Relaxed surfaces of RbTaO3 (C2/m)

Miller indices refer to the conventional cell with roughly a = 9.6 Å, b = 8.5 Å, c = 8.1 Å, beta = 94.9°. A slab's termination, or an adsorbate's site, needn't be the most stable one. Unless it was free, the lattice is the bulk crystal's, which may come from another functional.

A (110) slab (24 O, 8 Rb and 8 Ta atoms), relaxed in r2SCAN:
40
Lattice="6.4229 0 0 -0.539 8.1507 0 0 0 28.0389" pbc="T T F"
O 5.338 2.699 8.023
Rb 2.318 1.943 8.482
O -0.169 5.452 8.729
Rb 4.754 7.915 8.746
O 2.027 7.244 8.9
O 3.37 4.649 9.117
Ta 5.223 3.812 9.417
Ta 1.647 5.55 9.422
O 0.741 3.548 10.096
O 4.5 2.287 10.515
O 1.462 5.83 11.248
O 5.27 4.527 11.553
Ta 0.685 4.07 12.126
Rb 1.313 0.139 12.298
O 2.488 3.29 12.258
Ta 4.301 2.576 12.44
O -0.115 2.431 12.729
O 3.928 0.893 12.98
Rb 3.62 6.18 12.954
O 0.779 5.001 13.779
O 4.333 3.523 14.26
Rb 1.492 2.345 15.084
O 1.184 7.632 15.059
O 5.226 6.094 15.31
Ta 0.81 5.948 15.599
Rb 4.337 0.235 15.74
O 2.624 5.234 15.781
Ta 4.427 4.454 15.913
O -0.158 3.998 16.486
O 3.65 2.694 16.791
O 0.612 6.238 17.524
O 4.37 4.977 17.942
Ta 3.464 2.974 18.617
Ta -0.112 4.712 18.622
O 1.741 3.875 18.922
O 3.084 1.281 19.138
Rb 0.358 0.61 19.292
O 5.281 3.072 19.31
Rb 2.794 6.581 19.557
O -0.227 5.825 20.016

A (001) slab (24 O, 8 Rb and 8 Ta atoms), relaxed in r2SCAN:
40
Lattice="6.4229 0 0 -0.7724 6.3763 0 0 0 32.1735" pbc="T T F"
Rb 4.231 5.671 8.574
O 1.901 4.211 8.764
Rb 4 2.208 10.107
O 2.002 0.185 10.306
O 5.773 4.412 10.301
Ta 1.317 4.588 10.419
O 3.182 4.795 11.207
O 1.373 2.758 11.264
O 5.795 0.591 11.551
Ta 1.35 0.997 11.995
Ta 4.907 4.948 12.059
O 0.421 5.358 12.47
O 4.882 3.203 12.845
O 3.078 1.156 12.852
Ta 4.931 1.341 13.611
O 0.467 1.498 13.724
O 4.264 5.747 13.75
Rb 2.08 3.878 13.964
O 4.531 1.701 15.342
Rb 1.867 1.003 16.046
Rb 4.861 4.418 16.127
O 2.198 3.72 16.832
Rb 4.648 1.543 18.209
O -0.162 3.923 18.45
O 1.692 6.051 18.424
Ta 1.797 4.08 18.562
O 1.847 2.218 19.329
O 3.651 4.265 19.321
O 6.307 0.063 19.704
Ta 1.822 0.473 20.115
Ta 5.378 4.424 20.178
O 0.933 4.83 20.622
O 5.355 2.663 20.909
O 3.547 0.626 20.966
Ta 5.412 0.833 21.755
O 0.955 1.009 21.873
O 4.726 5.236 21.868
Rb 2.729 3.213 22.067
O 4.827 1.21 23.41
Rb 1.725 6.126 23.6

A (31-2) slab (60 O, 20 Rb and 20 Ta atoms), relaxed in r2SCAN:
100
Lattice="10.0526 0 0 3.4612 13.2078 0 0 0 27.9261" pbc="T T F"
O 1.108 0.068 7.269
O 9.271 2.476 7.876
Rb 3.822 3.461 7.976
O 11.518 10.482 7.953
Rb 4.222 10.688 8.011
O 6.607 4.065 8.052
O 3.465 6.104 8.064
Rb 6.265 6.904 8.279
Ta 0.457 1.116 8.555
Rb 10.289 12.825 8.83
Ta 8.165 3.691 8.863
O 10.825 7.662 9.042
O 1.88 1.915 9.355
O 8.936 5.295 9.353
Ta 11.222 9.602 9.472
Ta 2.782 6.833 9.57
O 3.02 8.75 9.584
O 9.357 10.193 9.681
O 13.118 13.204 9.803
O 8.071 7.705 10.298
O 7.766 2.785 10.423
O 11.522 5.762 10.583
Ta 9.802 6.779 10.63
O 6.669 10.226 10.609
O 11.93 10.919 10.736
O 4.122 6.561 10.798
Rb 6.506 13.009 10.895
Ta 8.235 9.503 11.117
O 10.309 8.409 11.445
O 6.984 0.196 11.54
Rb 6.438 5.382 11.469
Rb 0.913 3.299 11.625
Ta 12.612 12.462 11.714
Rb 4.5 9.121 11.937
O 5.628 2.71 12.213
O 9.294 5.844 12.216
O 4.207 11.958 12.24
O 9.263 1.152 12.306
Ta 7.491 2.028 12.321
O 8.963 11.007 12.299
O 7.661 8.722 12.908
O 4.535 0.269 13.168
O 8.266 3.558 13.155
Rb 3.002 5.649 13.198
O 11.626 11.915 13.317
Ta 9.706 12.458 13.25
O 2.991 2.705 13.454
Ta 4.653 2.119 13.817
O 6.834 1.175 13.943
Rb 10.78 9.209 13.935
O 6.829 6.122 13.983
Rb 6.344 11.296 13.991
Ta 9.009 5.178 14.109
O 10.672 4.593 14.472
O 5.498 8.59 14.609
Rb 0.608 1.648 14.728
Ta 7.418 8.047 14.676
O 5.397 3.74 14.771
O 9.128 7.028 14.758
O 9.463 11.783 15.019
Ta 6.172 5.27 15.605
O 4.4 6.145 15.62
O 8.161 9.498 15.627
O 4.369 1.454 15.71
O 8.035 4.587 15.713
O 2.865 8.548 15.686
Rb 12.624 11.384 15.989
Ta 4.512 8.043 16.213
Rb 2.697 3.999 16.301
O 6.679 7.102 16.386
Rb 7.225 1.915 16.457
O 6.815 12.096 16.481
Ta 8.889 11.003 16.809
Rb 10.618 7.496 17.031
O 9.54 0.737 17.128
O 5.194 9.586 17.19
Ta 3.861 0.518 17.296
O 2.141 1.535 17.343
O 10.455 10.279 17.317
O 5.897 4.513 17.503
O 9.053 12.8 17.628
O 4.006 7.302 18.123
O 7.767 10.312 18.245
O 4.051 11.756 18.342
Ta 0.828 0.464 18.356
Ta 5.902 10.903 18.454
O 4.727 2.002 18.573
O 1.731 5.383 18.572
O 6.299 12.843 18.884
Ta 5.498 3.607 19.063
Rb 6.835 7.68 19.096
Ta 3.153 6.181 19.371
Rb 7.398 0.394 19.647
O 10.197 1.193 19.862
O 7.056 3.232 19.875
Rb 2.849 9.817 19.915
Rb 9.841 3.837 19.95
O 5.606 10.023 19.973
O 4.392 4.821 20.05
O 2.503 7.23 20.657

A (31-2) slab (84 O, 28 Rb and 28 Ta atoms), relaxed in r2SCAN:
140
Lattice="10.0526 0 0 3.4612 13.2078 0 0 0 32.9457" pbc="T T F"
O 4.377 13.105 7.229
Rb 3.983 10.459 7.397
O 9.266 2.44 7.881
O 3.496 6.162 8.005
O 11.434 10.51 7.952
O 6.651 4.123 8.13
Rb 3.901 3.508 8.274
Rb 6.296 6.956 8.369
Ta 0.41 1.024 8.519
Ta 8.218 3.69 8.896
Rb 10.237 12.833 8.868
O 10.854 7.667 9.059
O 1.902 1.774 9.238
O 9.05 5.253 9.413
Ta 2.819 6.881 9.517
O 3.044 8.805 9.49
Ta 11.223 9.616 9.484
O 9.337 10.141 9.693
O 9.617 0.031 9.869
O 8.138 7.633 10.37
O 7.842 2.782 10.456
O 1.555 5.752 10.545
O 4.171 6.615 10.736
Ta 9.89 6.757 10.684
O 6.651 10.101 10.671
O 11.911 10.923 10.761
Rb 6.416 12.862 10.823
Ta 8.251 9.45 11.15
O 7.009 0.217 11.538
Rb 0.863 3.267 11.495
Rb 6.464 5.421 11.531
O 10.402 8.404 11.461
Ta 12.58 12.473 11.747
Rb 4.412 9.149 11.944
O 5.659 2.738 12.138
O 8.939 11.029 12.247
O 9.454 5.839 12.306
O 4.161 11.96 12.324
O 9.261 1.152 12.388
Ta 7.508 2.06 12.359
O 4.507 0.321 13.02
O 7.786 8.703 12.972
O 8.274 3.589 13.178
Rb 2.893 5.659 13.157
Ta 9.646 12.497 13.189
O 2.974 2.787 13.26
O 11.561 11.927 13.335
Ta 4.609 2.177 13.706
O 6.774 1.207 13.944
O 6.923 6.133 14.026
Rb 10.723 9.234 13.968
Rb 6.389 11.305 13.99
Ta 9.012 5.188 14.193
Rb 0.794 1.672 14.649
O 5.566 8.665 14.628
O 5.334 3.763 14.695
O 10.629 4.54 14.678
Ta 7.435 8.001 14.713
O 9.183 7.008 14.889
O 9.325 11.809 14.949
O 4.16 1.428 15.528
O 4.38 6.223 15.466
Ta 6.097 5.231 15.69
O 2.889 8.677 15.684
O 8.181 9.459 15.724
O 7.981 4.551 15.758
Rb 12.692 11.499 15.831
Ta 4.514 8.056 16.185
Rb 2.818 4.029 16.401
O 6.63 7.084 16.394
Rb 7.085 1.881 16.545
O 6.735 12.034 16.552
Ta 8.851 11.062 16.761
Rb 10.725 7.619 17.115
O 1.923 1.359 17.188
O 5.183 9.659 17.222
Ta 3.807 0.679 17.256
O 10.476 10.441 17.262
O 5.744 4.482 17.417
O 8.985 12.895 17.48
O 4.04 7.309 17.997
O 4.181 12.11 18.057
Ta 5.93 11.117 18.233
O 9.327 1.37 18.267
O 4.569 2.148 18.251
Rb 9.109 4.238 18.297
O 7.799 10.453 18.318
Ta 0.892 0.723 18.753
O 6.442 12.985 18.92
O 3.129 4.703 19.001
Rb 6.976 7.814 18.956
Rb 2.642 9.884 18.978
Ta 5.294 3.733 19.24
O 11.856 7.191 19.61
O 6.93 3.124 19.685
Rb 7.011 0.251 19.788
O 1.63 2.321 19.768
Ta 3.719 6.621 19.756
O 5.396 5.589 19.925
O 5.579 10.415 19.974
O 0.45 0.071 20.64
Ta 2.395 3.851 20.587
O 10.695 4.758 20.558
O 9.204 7.158 20.622
O 4.426 8.089 20.698
O 4.244 3.172 20.807
Rb 8.953 9.969 21.002
Ta 10.837 6.645 21.199
Rb 3.439 0.489 21.414
O 2.895 5.693 21.408
Rb 9.041 2.643 21.451
O 2.963 10.714 21.485
Ta 5.114 9.668 21.796
Rb 6.949 6.257 22.123
O 11.507 8.195 22.185
O 9.194 12.503 22.21
O 6.713 9.017 22.275
Ta 3.475 12.361 22.262
O 8.348 0.159 22.401
O 2.061 3.128 22.49
O 5.227 11.486 22.576
O 10.34 5.88 23.077
O 4.027 8.977 23.253
Ta 10.545 12.237 23.429
O 0.854 0.657 23.533
Ta 12.194 9.502 23.461
O 10.321 10.313 23.456
O 8.002 4.137 23.707
O 12.563 11.451 23.886
Ta 1.686 2.221 24.049
Rb 3.128 6.285 24.077
Ta 9.493 4.886 24.427
Rb 7.069 12.162 24.577
Rb 6.002 2.403 24.671
O 3.252 1.787 24.816
O 9.868 12.956 24.94
O 11.984 8.608 24.994
O 10.69 3.47 25.065
Rb 9.382 8.659 25.549
O 8.987 6.013 25.717

A (021) slab (36 O, 12 Rb and 12 Ta atoms), relaxed in r2SCAN with the first 24 atoms held:
60
Lattice="9.614 0 0 4.0868 9.1844 0 0 0 26.9797" pbc="T T F"
O 10.471 3.23 11.407
Rb 4.087 8.26 11.482
Rb 8.894 8.133 11.724
O 8.037 3.979 11.799
O 8.255 1.422 12.068
Ta 11.616 5.016 12.342
O 5.612 2.234 12.424
Rb 5.83 5.329 12.506
Ta 9.254 2.856 13.032
O 12.146 6.552 13.146
O 3.282 3.71 13.197
O 3.448 0.768 13.318
O 10.253 4.465 13.662
O 0.805 1.523 13.783
O 5.642 7.865 13.833
Ta 4.447 2.377 13.948
Rb 11.957 9.089 14.474
Ta 2.084 0.217 14.638
O 8.089 2.998 14.555
O 5.446 3.811 14.911
O 5.664 1.254 15.181
Rb 8.894 6.284 15.256
Rb 4.087 6.157 15.498
O 3.23 2.003 15.573
O 7.622 7.637 7.41
Rb 10.601 2.268 7.46
O 3.392 3.319 8.239
O 5.079 5.983 8.33
Rb 10.328 7.379 8.32
O 10.231 4.566 8.619
Ta 6.743 6.924 8.782
Ta 4.298 4.475 9.242
O 8.308 2.738 9.55
O 7.951 5.83 9.709
O 5.662 3.533 10.029
O 6.357 8.259 9.956
O 6.353 0.615 10.111
Ta 9.289 4.369 10.153
Rb 3.017 1.656 10.684
O 3.314 5.046 10.729
Ta 6.947 2.151 10.85
O 10.295 5.811 11.158
O 7.493 8.606 15.822
Ta 6.753 3.082 16.13
O 0.772 0.187 16.25
Rb 10.684 3.577 16.295
Ta 4.411 0.863 16.827
O 7.347 4.618 16.869
O 8.038 1.7 16.95
O 11.431 6.158 17.024
O 9.837 8.587 17.27
O 5.393 2.494 17.43
Ta 9.403 0.758 17.737
Ta 11.045 7.494 18.197
O 3.47 0.666 18.36
O 12.709 8.434 18.65
O 10.309 1.914 18.741
Rb 7.46 7.039 18.66
Rb 3.1 2.965 19.52
O 10.166 6.781 19.57

A (22-1) slab (48 O, 16 Rb and 16 Ta atoms), relaxed in r2SCAN with the first 34 atoms held:
80
Lattice="6.4229 0 0 -0.3056 17.1526 0 0 0 28.193" pbc="T T F"
O 4.222 9.605 11.84
O 5.476 13.514 11.971
O 1.656 14.87 11.997
Ta 4.619 11.361 12.055
O 2.757 12.137 12.132
O 0.161 11.192 12.169
Ta 1.034 12.987 12.217
Ta 5.083 4.166 12.951
O 3.36 5.015 13.036
O 5.956 5.96 12.999
Ta 1.499 5.792 13.114
O 4.461 2.282 13.171
O 0.642 3.638 13.197
O 1.895 7.548 13.328
Rb 3.825 14.497 13.841
Rb 1.016 16.681 13.999
O 4.565 11.493 14.068
O 1.013 13.229 14.125
Rb 4.562 8.04 14.194
Rb 1.754 10.224 14.352
O 3.989 0.021 14.865
O 5.242 3.93 14.996
O 1.423 5.286 15.022
Ta 4.385 1.777 15.079
O 6.351 1.608 15.194
O 2.524 2.554 15.157
Ta 0.8 3.403 15.242
Ta 4.544 11.735 15.976
O 5.417 13.529 16.024
O 2.821 12.584 16.061
Ta 0.96 13.36 16.138
O 3.922 9.851 16.196
O 0.103 11.207 16.222
O 1.356 15.116 16.353
Rb 2.302 1.854 7.794
O 5.467 13.175 7.942
O 4.923 2.524 8.246
Rb 2.633 12.152 8.159
O 6.213 5.711 8.538
O 3.469 4.863 8.931
O 2.013 7.326 8.871
Ta 5.355 4.037 9.144
O 0.856 3.615 9.243
Ta 1.687 5.578 9.265
Rb 4.685 7.794 9.471
O 0.026 15.42 9.524
O 3.551 14.537 9.623
Ta 5.405 13.612 9.655
O 4.673 11.847 10.136
O 0.962 13.174 10.143
Ta 1.832 15.268 10.174
O 2.205 17.053 10.162
Rb 5.287 0.478 10.277
O 5.095 3.791 11.021
Rb 1.563 9.067 11.038
O 1.548 5.686 11.106
Rb 2.31 2.554 11.395
Rb 3.574 5.015 16.798
O 4.336 1.883 17.087
O 0.789 3.778 17.172
Rb 4.015 15.654 17.155
Rb 0.597 7.09 17.916
O 3.374 7.669 18.031
Ta 3.746 9.453 18.019
O 4.617 11.547 18.05
O 0.906 12.875 18.057
Ta 0.173 11.109 18.538
O 2.028 10.185 18.57
O 5.553 9.301 18.669
Rb 0.894 16.928 18.722
Ta 4.197 1.99 18.928
Ta 0.529 3.531 19.049
O 5.028 3.954 18.95
O 3.871 0.243 19.322
O 2.415 2.705 19.262
O 6.094 1.858 19.655
O 0.961 5.045 19.947
Rb 2.946 12.57 20.034
O 0.112 11.546 20.251
Rb 3.582 5.714 20.399

A (13-2) slab (60 O, 20 Rb and 20 Ta atoms), relaxed in r2SCAN with the first 42 atoms held:
100
Lattice="10.0526 0 0 -4.0577 14.4792 0 0 0 28.8954" pbc="T T F"
O 2.958 13.923 12.127
O 5.421 11.517 12.189
Ta 2.463 0.574 12.314
O 0.414 3.701 12.529
Rb 5.299 7.657 12.62
O -2.339 13.307 12.62
O -0.609 8.551 12.784
O 1.638 9.817 12.847
O 4.339 0.161 12.854
Rb 3.33 4.702 12.883
Ta -3.012 11.443 13.002
Ta 1.488 7.998 13.604
Rb 9.256 0.26 13.723
O 8.247 4.801 13.752
O 6.891 9.624 13.759
O -0.915 10.89 13.822
O 0.815 6.134 13.986
Rb 3.229 11.784 13.986
O 2.119 1.261 14.077
Ta 0.071 4.388 14.292
O 3.107 7.924 14.417
O 5.571 5.518 14.479
Ta -1.446 9.054 14.604
O 6.559 12.181 14.818
Rb 5.449 1.658 14.91
O 7.863 7.308 14.91
O -0.46 2.552 15.073
O 1.787 3.818 15.136
O 0.431 8.641 15.144
Rb -0.578 13.182 15.172
Ta 7.189 5.444 15.292
Ta 1.638 1.999 15.893
O 7.04 3.625 16.048
Rb 5.348 8.74 16.012
O 4.339 13.281 16.041
O -0.765 4.891 16.111
O 0.964 0.135 16.275
Rb 3.378 5.785 16.275
O -1.789 9.741 16.367
Ta 6.215 12.868 16.581
O 3.256 1.925 16.706
O 1.662 13.998 16.768
O 4.11 1.047 7.814
Rb -0.703 4.941 7.789
Rb 6.731 2.018 7.904
O 6.584 5.12 8.105
O 0.768 6.847 8.936
O 1.888 2.207 9.163
O 3.856 6.472 9.178
Ta 5.278 5.127 9.348
O 4.659 3.365 9.399
Ta 3.699 1.582 9.453
Rb -2.988 12.902 9.822
O -0.704 3.164 9.932
Ta 2.11 6.435 10.022
O 5.595 0.898 10.184
O 0.404 9.553 10.307
O 1.82 4.674 10.415
Rb 3.081 10.442 10.546
O -0.821 14.408 10.478
Ta 0.891 2.844 10.75
O 6.052 5.446 10.949
Rb -1.248 6.331 11.363
O -1.946 10.857 11.431
O 0.851 12.09 11.371
Ta 1.291 13.946 11.43
O 0.696 1.059 11.458
O 2.962 2.313 11.539
O 2.109 7.277 11.708
Rb 7.295 2.916 11.795
Ta -0.098 10.304 11.836
Ta 8.776 3.138 17.06
Rb 1.383 10.526 17.1
O 6.569 6.164 17.187
O 5.715 11.129 17.356
O -2.071 12.382 17.437
O 7.827 1.351 17.524
O 0.571 2.585 17.465
Rb -0.127 7.111 17.532
Ta 3.329 13.975 17.465
O 2.626 7.996 17.946
Ta -2.266 10.598 18.145
Rb 5.597 3 18.349
O 5.441 13.513 18.417
O 6.858 8.768 18.48
O 8.274 3.889 18.588
O 3.083 12.544 18.711
Ta 6.568 7.007 18.874
O -0.671 10.277 18.963
Rb 1.613 0.54 19.073
Ta 4.979 11.86 19.443
Ta 3.4 8.315 19.548
O 4.019 10.077 19.496
O 4.822 6.97 19.717
O 6.79 11.234 19.732
O 7.91 6.595 19.959
O 2.094 8.322 20.79
Rb 1.947 11.424 20.992
Rb -0.671 8.501 21.106
O 4.568 12.395 21.082

A (11-1) slab (24 O, 8 Rb and 8 Ta atoms), relaxed in r2SCAN with the first 20 atoms held:
40
Lattice="6.4229 0 0 0.2334 10.0499 0 0 0 27.0239" pbc="T T F"
O 6.351 0.748 11.322
Ta 4.385 0.944 11.264
O 1.895 6.974 11.331
O 2.524 1.661 11.572
O 5.242 3.022 11.833
Ta 0.8 2.445 11.908
O 1.423 4.307 12.266
Rb 4.562 7.183 12.304
Rb 1.754 9.218 13.112
O 4.332 0.463 13.224
O 0.78 2.102 13.8
Rb 3.591 3.397 13.911
Rb 0.783 5.432 14.72
O 3.922 8.307 14.758
Ta 4.311 0.12 15.116
O 6.526 9.593 15.191
O 2.588 0.904 15.452
O 5.184 1.816 15.702
O 3.45 5.641 15.693
Ta 0.726 1.621 15.76
Rb 2.412 2.971 7.834
O 5.2 3.979 7.933
O 4.418 2.019 9.603
Rb 1.582 9.184 9.627
Ta 5.145 3.858 9.7
O 3.278 4.752 9.949
O 0.705 3.283 10
O 6.164 5.614 10.163
O 4.166 9.377 10.608
Ta 1.559 5.294 10.692
Ta 3.786 7.321 16.331
O 1.179 3.238 16.416
O 5.604 7.001 16.861
O 4.64 9.332 17.024
O 2.067 7.862 17.075
Ta 6.623 8.757 17.324
O 0.693 0.545 17.421
Rb 3.763 3.431 17.397
O 6.568 8.636 19.091
Rb 2.933 9.644 19.19
